Relaxed structures: Cmcm ScGe(010) on Fm-3m NiSi2(110)

4 cells of ScGe(010) on 3 of NiSi2(110), with [001] along [1-10]; the film is strained by +1.1% and +0.5% in the plane and −0.1% along its normal. The learned potential PET-MAD placed the film on the substrate, for up to three pairs of terminations. DFT then relaxed up to 6 Å on each side of the interface, with the rest of the substrate held and the rest of the film rigid, and the same atoms of each slab alone.

The interface (24 Ge, 21 Ni, 24 Sc and 42 Si atoms), relaxed in r2SCAN+rVV10:
111
Lattice="3.8004 0 0 0 16.1236 0 0 0 40.32" pbc="T T F"
Si 1.904 1.429 6.998
Si 1.905 3.952 6.996
Si 1.904 6.804 6.998
Si 1.905 9.327 6.996
Si 1.904 12.178 6.998
Si 1.905 14.701 6.996
Ni 0.003 0.004 7.108
Ni 0.003 5.379 7.108
Ni 0.003 10.753 7.108
Si 0.003 1.353 8.895
Si 0.002 4.027 8.894
Si 0.003 6.728 8.895
Si 0.002 9.401 8.894
Si 0.003 12.102 8.895
Si 0.002 14.776 8.894
Ni 1.902 2.69 9.047
Ni 1.902 8.064 9.047
Ni 1.902 13.439 9.047
Ni 0 0.001 10.838
Si 1.901 1.33 10.845
Si 1.9 4.046 10.846
Ni 0 5.376 10.838
Si 1.901 6.704 10.845
Si 1.9 9.421 10.846
Ni 0 10.75 10.838
Si 1.901 12.079 10.845
Si 1.9 14.796 10.846
Si 0 1.344 12.724
Ni 1.9 2.687 12.724
Si 0 4.031 12.724
Si 0 6.718 12.724
Ni 1.9 8.062 12.724
Si 0 9.405 12.724
Si 0 12.093 12.724
Ni 1.9 13.436 12.724
Si 0 14.78 12.724
Ni 0 0 14.561
Si 1.9 1.317 14.585
Si 1.9 4.04 14.631
Ni 3.8 5.408 14.599
Ni 3.8 10.715 14.599
Si 1.9 12.084 14.631
Si 1.9 14.806 14.585
Si 1.9 6.758 14.708
Si 1.9 9.366 14.708
Ni 1.899 2.618 16.422
Si 3.799 3.952 16.447
Si 3.799 12.171 16.447
Ni 1.899 13.505 16.422
Si 3.799 1.309 16.503
Si 3.799 14.815 16.502
Si 3.799 6.666 16.622
Si 3.799 9.458 16.623
Ni 1.899 8.062 16.686
Ni 3.799 5.145 18.314
Ni 3.799 10.979 18.314
Ni 3.799 0 18.368
Si 1.899 1.332 18.438
Si 1.899 14.791 18.438
Si 1.899 3.842 18.536
Si 1.899 6.494 18.539
Si 1.899 9.63 18.539
Si 1.899 12.281 18.535
Sc 3.798 2.13 20.501
Sc 3.798 13.991 20.5
Sc 3.798 6.089 20.787
Sc 3.798 10.031 20.787
Ge 1.898 8.06 21.033
Ge 1.897 -0.001 21.173
Ge 1.898 4.065 21.348
Ge 1.898 12.056 21.348
Ge 3.798 -0.002 22.957
Ge 3.798 8.06 23.037
Ge 3.798 4.027 23.063
Ge 3.798 12.094 23.063
Sc 1.897 1.989 23.478
Sc 1.897 6.093 23.514
Sc 1.897 10.028 23.514
Sc 1.897 14.131 23.478
Sc 3.798 -0.002 25.775
Sc 3.798 4.029 25.775
Sc 3.798 8.06 25.775
Sc 3.798 12.091 25.775
Ge 1.898 2.014 26.247
Ge 1.898 6.045 26.247
Ge 1.898 10.076 26.247
Ge 1.898 14.107 26.247
Ge 3.798 2.014 28.046
Ge 3.798 6.045 28.046
Ge 3.798 10.076 28.046
Ge 3.798 14.107 28.046
Sc 1.898 4.029 28.517
Sc 1.898 8.06 28.517
Sc 1.898 12.091 28.517
Sc 1.898 16.122 28.517
Sc 3.79 2.014 30.787
Sc 3.79 6.045 30.787
Sc 3.79 10.076 30.787
Sc 3.79 14.107 30.787
Ge 1.89 -0.001 31.257
Ge 1.89 4.03 31.257
Ge 1.89 8.061 31.257
Ge 1.89 12.092 31.257
Ge 3.787 0.003 33.157
Ge 3.787 4.034 33.157
Ge 3.787 8.065 33.157
Ge 3.787 12.096 33.157
Sc 1.887 2.019 33.376
Sc 1.887 6.05 33.376
Sc 1.887 10.081 33.376
Sc 1.887 14.112 33.376

The strained slab of Cmcm ScGe(010) alone (24 Ge and 24 Sc atoms), relaxed in r2SCAN+rVV10:
48
Lattice="3.8004 0 0 0 16.1236 0 0 0 25.6" pbc="T T F"
Sc 3.792 2.015 6.552
Sc 3.792 6.046 6.552
Sc 3.792 10.077 6.552
Sc 3.792 14.108 6.552
Ge 1.892 0 6.758
Ge 1.892 4.031 6.758
Ge 1.892 8.062 6.758
Ge 1.892 12.093 6.758
Ge 3.793 4.029 8.699
Ge 3.793 8.06 8.699
Ge 3.793 12.091 8.699
Ge 3.793 16.122 8.699
Sc 1.893 2.014 9.155
Sc 1.893 6.045 9.155
Sc 1.893 10.076 9.155
Sc 1.893 14.107 9.155
Sc 3.795 4.029 11.432
Sc 3.795 8.06 11.432
Sc 3.795 12.091 11.432
Sc 3.795 16.122 11.432
Ge 1.895 2.014 11.904
Ge 1.895 6.045 11.904
Ge 1.895 10.076 11.904
Ge 1.895 14.107 11.904
Ge 3.795 2.014 13.702
Ge 3.795 6.045 13.702
Ge 3.795 10.076 13.702
Ge 3.795 14.107 13.702
Sc 1.895 4.029 14.174
Sc 1.895 8.06 14.174
Sc 1.895 12.091 14.174
Sc 1.895 16.122 14.174
Sc 3.787 2.014 16.443
Sc 3.787 6.045 16.443
Sc 3.787 10.076 16.443
Sc 3.787 14.107 16.443
Ge 1.887 -0.001 16.914
Ge 1.887 4.03 16.914
Ge 1.887 8.061 16.914
Ge 1.887 12.091 16.914
Ge 3.785 0.003 18.813
Ge 3.785 4.034 18.813
Ge 3.785 8.065 18.813
Ge 3.785 12.096 18.813
Sc 1.885 2.019 19.033
Sc 1.885 6.05 19.033
Sc 1.885 10.081 19.033
Sc 1.885 14.112 19.033
